Relaxed structures: Pb(111) on HfC(001) (rock salt structure)

The metal film is strained to fit the substrate, and the learned potential PET-MAD placed it. DFT then relaxed the substrate's upper half and the film's two nearest planes, with the rest of the film rigid.

The strained film alone (48 Pb atoms), relaxed in r2SCAN+rVV10:
48
Lattice="3.2741 9.8222 0 -9.8222 6.5481 0 0 0 30.0144" pbc="T T F"
Pb -2.373 1.649 15.632
Pb -4.545 4.127 15.621
Pb -1.275 4.891 15.634
Pb -6.743 6.573 15.592
Pb -3.445 7.381 15.614
Pb -0.228 8.199 15.61
Pb -8.905 8.988 15.571
Pb -5.66 9.858 15.621
Pb -2.38 10.665 15.593
Pb -7.847 12.298 15.631
Pb -6.753 15.562 15.578
Pb -4.567 13.137 15.659
Pb -0.51 1.1 18.377
Pb -2.701 3.56 18.42
Pb 0.567 4.389 18.409
Pb -4.876 6.022 18.411
Pb -1.609 6.839 18.403
Pb 1.667 7.658 18.406
Pb -7.061 8.483 18.375
Pb -3.787 9.306 18.383
Pb -0.518 10.113 18.396
Pb -5.976 11.756 18.413
Pb -2.704 12.576 18.382
Pb -4.881 15.023 18.425
Pb -0.726 3.054 21.509
Pb -6.183 4.691 21.509
Pb -2.909 5.509 21.509
Pb 0.366 6.328 21.509
Pb -8.365 7.146 21.509
Pb -5.091 7.965 21.509
Pb -1.817 8.783 21.509
Pb 1.457 9.602 21.509
Pb -7.274 10.42 21.509
Pb -4 11.239 21.509
Pb -0.726 12.057 21.509
Pb -6.183 13.694 21.509
Pb -2.181 1.69 24.369
Pb -4.364 4.145 24.369
Pb -1.09 4.964 24.369
Pb -6.546 6.601 24.369
Pb -3.272 7.419 24.369
Pb 0.002 8.238 24.369
Pb -8.729 9.056 24.369
Pb -5.455 9.875 24.369
Pb -2.181 10.693 24.369
Pb -7.638 12.33 24.369
Pb -4.364 13.149 24.369
Pb -6.546 15.604 24.369

The substrate's slab alone (44 C and 44 Hf atoms), relaxed in r2SCAN+rVV10:
88
Lattice="3.2741 9.8222 0 -9.8222 6.5481 0 0 0 30.0144" pbc="T T F"
C -1.637 1.636 5.5
C -4.911 4.911 5.5
C -1.637 4.911 5.5
C 1.637 4.911 5.5
C -8.185 8.185 5.5
C -4.911 8.185 5.5
C -1.637 8.185 5.5
C 1.637 8.185 5.5
C -4.911 11.459 5.5
C -1.637 11.459 5.5
C -4.911 14.733 5.5
Hf 0 0 5.581
Hf -3.274 3.274 5.581
Hf 0 3.274 5.581
Hf -6.548 6.548 5.581
Hf -3.274 6.548 5.581
Hf 0 6.548 5.581
Hf -6.548 9.822 5.581
Hf -3.274 9.822 5.581
Hf 0 9.822 5.581
Hf -6.548 13.097 5.581
Hf -3.274 13.097 5.581
C 0 0 7.819
Hf -1.637 1.637 7.819
C -3.274 3.274 7.819
C 0 3.274 7.819
Hf -4.911 4.911 7.819
Hf -1.637 4.911 7.819
Hf 1.637 4.911 7.819
C -6.548 6.548 7.819
C -3.274 6.548 7.819
C 0 6.548 7.819
Hf -8.185 8.185 7.819
Hf -4.911 8.185 7.819
Hf -1.637 8.185 7.819
Hf 1.637 8.185 7.819
C -6.548 9.822 7.819
C -3.274 9.822 7.819
C 0 9.822 7.819
Hf -4.911 11.459 7.819
Hf -1.637 11.459 7.819
C -6.548 13.096 7.819
C -3.274 13.096 7.819
Hf -4.911 14.733 7.819
Hf 0 0 10.103
C -1.637 1.637 10.131
Hf -3.274 3.274 10.103
Hf 0 3.274 10.103
C -4.911 4.911 10.131
C -1.637 4.911 10.131
C 1.637 4.911 10.131
Hf -6.548 6.548 10.103
Hf -3.274 6.548 10.103
Hf 0 6.548 10.103
C -8.185 8.185 10.131
C -4.911 8.185 10.131
C -1.637 8.185 10.131
C 1.637 8.185 10.131
Hf -6.548 9.822 10.103
Hf -3.274 9.822 10.103
Hf 0 9.822 10.103
C -4.911 11.459 10.131
C -1.637 11.459 10.131
Hf -6.548 13.096 10.103
Hf -3.274 13.096 10.103
C -4.911 14.733 10.131
C 0 0 12.435
Hf -1.637 1.637 12.355
C -3.274 3.274 12.435
C 0 3.274 12.435
Hf -4.911 4.911 12.355
Hf -1.637 4.911 12.355
Hf 1.637 4.911 12.355
C -6.548 6.548 12.435
C -3.274 6.548 12.435
C 0 6.548 12.435
Hf -8.185 8.185 12.355
Hf -4.911 8.185 12.355
Hf -1.637 8.185 12.355
Hf 1.637 8.185 12.355
C -6.548 9.822 12.435
C -3.274 9.822 12.435
C 0 9.822 12.435
Hf -4.911 11.459 12.355
Hf -1.637 11.459 12.355
C -6.548 13.096 12.435
C -3.274 13.096 12.435
Hf -4.911 14.733 12.355

The strained film alone (48 Pb atoms), relaxed in r2SCAN+rVV10:
48
Lattice="3.2741 9.8222 0 -9.8222 6.5481 0 0 0 30.0144" pbc="T T F"
Pb -4.614 3.851 14.54
Pb -1.34 4.669 14.54
Pb -6.796 6.306 14.54
Pb -3.522 7.125 14.54
Pb -0.248 7.943 14.54
Pb -8.979 8.762 14.54
Pb -5.705 9.58 14.54
Pb -2.431 10.399 14.54
Pb 0.843 11.217 14.54
Pb -7.888 12.036 14.54
Pb -4.614 12.854 14.54
Pb -6.796 15.31 14.54
Pb -0.586 0.888 17.329
Pb -2.769 3.343 17.329
Pb 0.506 4.162 17.329
Pb -4.951 5.799 17.329
Pb -1.677 6.617 17.329
Pb 1.597 7.436 17.329
Pb -7.134 8.254 17.329
Pb -3.86 9.073 17.329
Pb -0.586 9.891 17.329
Pb -6.043 11.528 17.329
Pb -2.769 12.347 17.329
Pb -4.951 14.802 17.329
Pb -0.87 2.808 20.462
Pb -6.327 4.445 20.462
Pb -3.053 5.263 20.462
Pb 0.221 6.082 20.462
Pb -8.51 6.9 20.462
Pb -5.236 7.719 20.462
Pb -1.962 8.537 20.462
Pb 1.312 9.356 20.462
Pb -7.418 10.174 20.462
Pb -4.144 10.993 20.462
Pb -0.87 11.811 20.462
Pb -6.327 13.448 20.462
Pb -4.508 3.899 23.322
Pb -1.234 4.718 23.322
Pb -6.691 6.355 23.322
Pb -3.417 7.173 23.322
Pb -0.143 7.992 23.322
Pb -8.874 8.81 23.322
Pb -5.6 9.629 23.322
Pb -2.326 10.447 23.322
Pb 0.949 11.266 23.322
Pb -7.782 12.084 23.322
Pb -4.508 12.903 23.322
Pb -6.691 15.358 23.322
